Relaxed structures: P42/mnm MgF2(101) on I41/amd NbBO4(110)

2 cells of MgF2(101) on 2 of NbBO4(110), with [10-1] along [001]; the film is strained by −0.2% and −4.2% in the plane and +1.9% along its normal. The learned potential PET-MAD placed the film on the substrate, for up to three pairs of terminations. DFT then relaxed up to 6 Å on each side of the interface, with the rest of the substrate held and the rest of the film rigid, and the same atoms of each slab alone.

The strained slab of P42/mnm MgF2(101) alone (64 F and 32 Mg atoms), relaxed in r2SCAN+rVV10:
96
Lattice="2.9009 4.6517 0 -7.4594 4.6517 0 0 0 33.6" pbc="T T F"
F -0.988 0.717 6.966
F 0.89 2.777 6.966
F -4.716 3.043 6.967
F -2.839 5.102 6.966
Mg -0.782 2.407 7.783
Mg -4.512 4.733 7.784
Mg -1.411 6.029 7.784
Mg -5.141 8.355 7.783
F -2.617 2.218 8.507
F -0.774 4.298 8.507
F -6.346 4.542 8.507
F -4.504 6.625 8.507
F -0.074 2.101 9.585
F 1.732 4.205 9.585
F -3.804 4.426 9.585
F -1.998 6.532 9.585
Mg -3.301 2.723 10.345
Mg -0.019 3.907 10.345
Mg -7.03 5.049 10.345
Mg -3.748 6.233 10.345
F -1.735 3.574 11.161
F 0.057 5.687 11.162
F -5.465 5.899 11.162
F -3.673 8.013 11.162
F -0.314 0.94 12.126
F -4.044 3.267 12.125
F 0.797 3.478 12.126
F -2.934 5.804 12.126
Mg -2.463 4.105 12.941
Mg 0.853 5.267 12.942
Mg -6.192 6.431 12.941
Mg -2.877 7.593 12.942
F -1.998 2.413 13.752
F -5.728 4.739 13.752
F -0.869 4.94 13.753
F -4.598 7.266 13.753
F 0.553 2.356 14.704
F -3.176 4.681 14.704
F 1.685 4.882 14.705
F -2.044 7.207 14.705
Mg -1.168 2.027 15.516
Mg -4.897 4.353 15.516
Mg -1.583 5.516 15.515
Mg -5.312 7.842 15.515
F -1.118 3.825 16.326
F -4.848 6.151 16.326
F 0.011 6.351 16.327
F -3.718 8.677 16.327
F -0.335 1.641 17.279
F 1.433 3.767 17.277
F -4.065 3.967 17.279
F -2.296 6.093 17.277
Mg -3.603 2.275 18.089
Mg -0.288 3.438 18.09
Mg -7.333 4.601 18.089
Mg -4.017 5.764 18.09
F -2.009 3.111 18.901
F -0.238 5.236 18.9
F -5.739 5.436 18.901
F -3.968 7.562 18.9
F -0.588 0.526 19.851
F -4.317 2.852 19.851
F 0.545 3.052 19.853
F -3.185 5.378 19.853
Mg -2.723 3.687 20.663
Mg 0.593 4.849 20.664
Mg -6.453 6.013 20.663
Mg -3.137 7.175 20.664
F -2.259 1.996 21.474
F -5.989 4.321 21.474
F -1.129 4.522 21.475
F -4.859 6.848 21.475
F 0.28 1.905 22.434
F -3.449 4.231 22.434
F 1.404 4.437 22.434
F -2.326 6.763 22.434
Mg -1.433 1.565 23.249
Mg -5.162 3.89 23.249
Mg -1.88 5.074 23.249
Mg -5.61 7.4 23.249
F -1.391 3.369 24.011
F -5.121 5.695 24.011
F -0.279 5.908 24.011
F -4.008 8.234 24.011
F -0.668 1.173 25.086
F 1.159 3.266 25.086
F -4.398 3.499 25.086
F -2.571 5.592 25.086
Mg -0.675 3.062 25.809
Mg -4.404 5.388 25.809
Mg -0.87 6.414 25.808
Mg -4.599 8.74 25.808
F -2.341 2.675 26.64
F -0.488 4.747 26.642
F -6.071 5.001 26.64
F -4.218 7.073 26.642
